Relaxed surfaces of Cd2SeS (P-4m2)

Miller indices refer to the conventional cell with roughly a = 4.2 Å, c = 6.0 Å. A slab's termination, or an adsorbate's site, needn't be the most stable one. Unless it was free, the lattice is the bulk crystal's, which may come from another functional.

A (112) slab with H added as an adsorbate (10 Cd, 1 H, 5 S and 5 Se atoms), relaxed in r2SCAN with the first 12 atoms held:
21
Lattice="6.0049 0 0 0 8.4904 0 0 0 22.9725" pbc="T T F"
Se 0.052 4.291 5.766
S 5.988 8.437 5.908
Cd 4.898 2.094 6.434
Cd 4.747 6.384 6.507
Cd 1.404 8.424 7.993
Se 2.884 2.135 8.087
Cd 1.336 4.301 8.069
S 2.886 6.346 8.165
Cd 4.403 2.165 10.245
S 5.922 4.242 10.236
Cd 4.403 6.319 10.228
Se 5.942 8.487 10.236
S 2.85 2.173 12.284
Cd 1.547 8.469 12.334
Cd 1.3 4.294 12.397
Se 3.014 6.315 12.498
Cd 4.715 2.322 13.865
S 5.754 8.485 14.273
Se 0.216 4.094 14.813
Cd 4.484 6.099 14.789
H 0.53 0.303 15.324

A (112) slab with H added as an adsorbate (10 Cd, 1 H, 5 S and 5 Se atoms, net moment 0.7 μB), relaxed in r2SCAN with the first 12 atoms held:
21
Lattice="6.0049 0 0 0 8.4904 0 0 0 22.9725" pbc="T T F"
Se 0.052 4.291 5.766
S 5.988 8.437 5.908
Cd 4.898 2.094 6.434
Cd 4.747 6.384 6.507
Cd 1.404 8.424 7.993
Se 2.884 2.135 8.087
Cd 1.336 4.301 8.069
S 2.886 6.346 8.165
Cd 4.403 2.165 10.245
S 5.922 4.242 10.236
Cd 4.403 6.319 10.228
Se 5.942 8.487 10.236
S 2.858 2.171 12.305
Cd 1.548 8.47 12.328
Cd 1.305 4.3 12.391
Se 3.016 6.32 12.485
Cd 4.724 2.323 13.9
S 5.751 8.464 14.26
Se 0.217 4.138 14.803
Cd 4.389 6.073 14.833
H 0.54 0.252 15.31

A (112) slab with H added as an adsorbate (10 Cd, 1 H, 5 S and 5 Se atoms), relaxed in r2SCAN with the first 12 atoms held:
21
Lattice="6.0049 0 0 0 8.4904 0 0 0 22.9725" pbc="T T F"
Se 0.052 4.291 5.766
S 5.988 8.437 5.908
Cd 4.898 2.094 6.434
Cd 4.747 6.384 6.507
Cd 1.404 8.424 7.993
Se 2.884 2.135 8.087
Cd 1.336 4.301 8.069
S 2.886 6.346 8.165
Cd 4.403 2.165 10.245
S 5.922 4.242 10.236
Cd 4.403 6.319 10.228
Se 5.942 8.487 10.236
S 2.841 2.095 12.277
Cd 1.469 4.264 12.258
Se 3.037 6.349 12.518
Cd 1.384 8.414 12.47
Cd 4.717 1.871 13.831
Se 5.744 4.273 14.385
S 0.183 0.178 14.696
Cd 4.504 6.783 14.81
H 0.71 3.862 15.408

A (112) slab with H added as an adsorbate (10 Cd, 1 H, 5 S and 5 Se atoms, net moment 0.7 μB), relaxed in r2SCAN with the first 12 atoms held:
21
Lattice="6.0049 0 0 0 8.4904 0 0 0 22.9725" pbc="T T F"
Se 0.052 4.291 5.766
S 5.988 8.437 5.908
Cd 4.898 2.094 6.434
Cd 4.747 6.384 6.507
Cd 1.404 8.424 7.993
Se 2.884 2.135 8.087
Cd 1.336 4.301 8.069
S 2.886 6.346 8.165
Cd 4.403 2.165 10.245
S 5.922 4.242 10.236
Cd 4.403 6.319 10.228
Se 5.942 8.487 10.236
S 2.852 2.093 12.301
Cd 1.47 4.254 12.256
Se 3.029 6.345 12.498
Cd 1.381 8.413 12.466
Cd 4.731 1.884 13.875
Se 5.723 4.316 14.361
S 0.175 0.132 14.685
Cd 4.373 6.838 14.841
H 0.685 3.954 15.403

A (112) slab with H added as an adsorbate (10 Cd, 1 H, 5 S and 5 Se atoms), relaxed in r2SCAN with the first 12 atoms held:
21
Lattice="6.0049 0 0 0 8.4904 0 0 0 22.9725" pbc="T T F"
Se 0.052 4.291 5.766
S 5.988 8.437 5.908
Cd 4.898 2.094 6.434
Cd 4.747 6.384 6.507
Cd 1.404 8.424 7.993
Se 2.884 2.135 8.087
Cd 1.336 4.301 8.069
S 2.886 6.346 8.165
Cd 4.403 2.165 10.245
S 5.922 4.242 10.236
Cd 4.403 6.319 10.228
Se 5.942 8.487 10.236
Cd 1.413 0.297 12.421
S 3.074 2.214 12.415
Cd 1.386 4.2 12.374
Se 2.82 6.465 12.384
Cd 5.171 1.791 13.875
Cd 4.64 6.113 14.218
Se 0.15 4.115 14.705
S 4.701 8.311 15.54
H 3.367 8.475 15.463

A (112) slab with H added as an adsorbate (10 Cd, 1 H, 5 S and 5 Se atoms, net moment 1 μB), relaxed in r2SCAN with the first 12 atoms held:
21
Lattice="6.0049 0 0 0 8.4904 0 0 0 22.9725" pbc="T T F"
Se 0.052 4.291 5.766
S 5.988 8.437 5.908
Cd 4.898 2.094 6.434
Cd 4.747 6.384 6.507
Cd 1.404 8.424 7.993
Se 2.884 2.135 8.087
Cd 1.336 4.301 8.069
S 2.886 6.346 8.165
Cd 4.403 2.165 10.245
S 5.922 4.242 10.236
Cd 4.403 6.319 10.228
Se 5.942 8.487 10.236
Cd 1.406 0.289 12.437
S 3.071 2.207 12.401
Cd 1.377 4.183 12.372
Se 2.809 6.443 12.38
Cd 5.109 1.68 13.927
Cd 4.577 6.041 14.247
Se 0.1 4.041 14.68
H 3.217 8.366 15.432
S 4.547 8.227 15.585

A (112) slab with Cl added as an adsorbate (10 Cd, 1 Cl, 5 S and 5 Se atoms, net moment 0.3 μB), relaxed in r2SCAN with the first 12 atoms held:
21
Lattice="6.0049 0 0 0 8.4904 0 0 0 22.9725" pbc="T T F"
Se 0.052 4.291 5.766
S 5.988 8.437 5.908
Cd 4.898 2.094 6.434
Cd 4.747 6.384 6.507
Cd 1.404 8.424 7.993
Se 2.884 2.135 8.087
Cd 1.336 4.301 8.069
S 2.886 6.346 8.165
Cd 4.403 2.165 10.245
S 5.922 4.242 10.236
Cd 4.403 6.319 10.228
Se 5.942 8.487 10.236
S 2.891 2.125 12.285
Cd 1.408 4.206 12.344
Se 2.886 6.42 12.368
Cd 1.317 0.105 12.539
Cd 4.549 2.209 14.214
Cd 4.775 6.382 14.208
S 5.857 0.11 14.601
Se 0.26 4.252 14.748
Cl 3.158 4.179 15.313

A (112) slab with Cl added as an adsorbate (10 Cd, 1 Cl, 5 S and 5 Se atoms, net moment 1 μB), relaxed in r2SCAN with the first 12 atoms held:
21
Lattice="6.0049 0 0 0 8.4904 0 0 0 22.9725" pbc="T T F"
Se 0.052 4.291 5.766
S 5.988 8.437 5.908
Cd 4.898 2.094 6.434
Cd 4.747 6.384 6.507
Cd 1.404 8.424 7.993
Se 2.884 2.135 8.087
Cd 1.336 4.301 8.069
S 2.886 6.346 8.165
Cd 4.403 2.165 10.245
S 5.922 4.242 10.236
Cd 4.403 6.319 10.228
Se 5.942 8.487 10.236
S 2.898 2.116 12.265
Cd 1.436 4.17 12.308
Se 2.879 6.415 12.426
Cd 1.29 0.158 12.536
Cd 4.862 6.551 14.136
Cd 4.231 2.061 14.45
Se 5.944 4.204 14.478
S 5.898 0.2 14.65
Cl 2.498 3.249 15.794

A (112) slab (10 Cd, 5 S and 5 Se atoms), relaxed in r2SCAN with the first 12 atoms held:
20
Lattice="6.0049 0 0 0 8.4904 0 0 0 22.9725" pbc="T T F"
Se 0.052 4.291 5.766
S 5.988 8.437 5.908
Cd 4.898 2.094 6.434
Cd 4.747 6.384 6.507
Cd 1.404 8.424 7.993
Se 2.884 2.135 8.087
Cd 1.336 4.301 8.069
S 2.886 6.346 8.165
Cd 4.403 2.165 10.245
S 5.922 4.242 10.236
Cd 4.403 6.319 10.228
Se 5.942 8.487 10.236
S 2.889 2.138 12.309
Cd 1.337 4.181 12.4
Se 2.887 6.347 12.385
Cd 1.408 0.058 12.48
Cd 4.755 2.101 13.961
Cd 4.9 6.386 14.036
S 5.989 0.045 14.566
Se 0.064 4.193 14.703
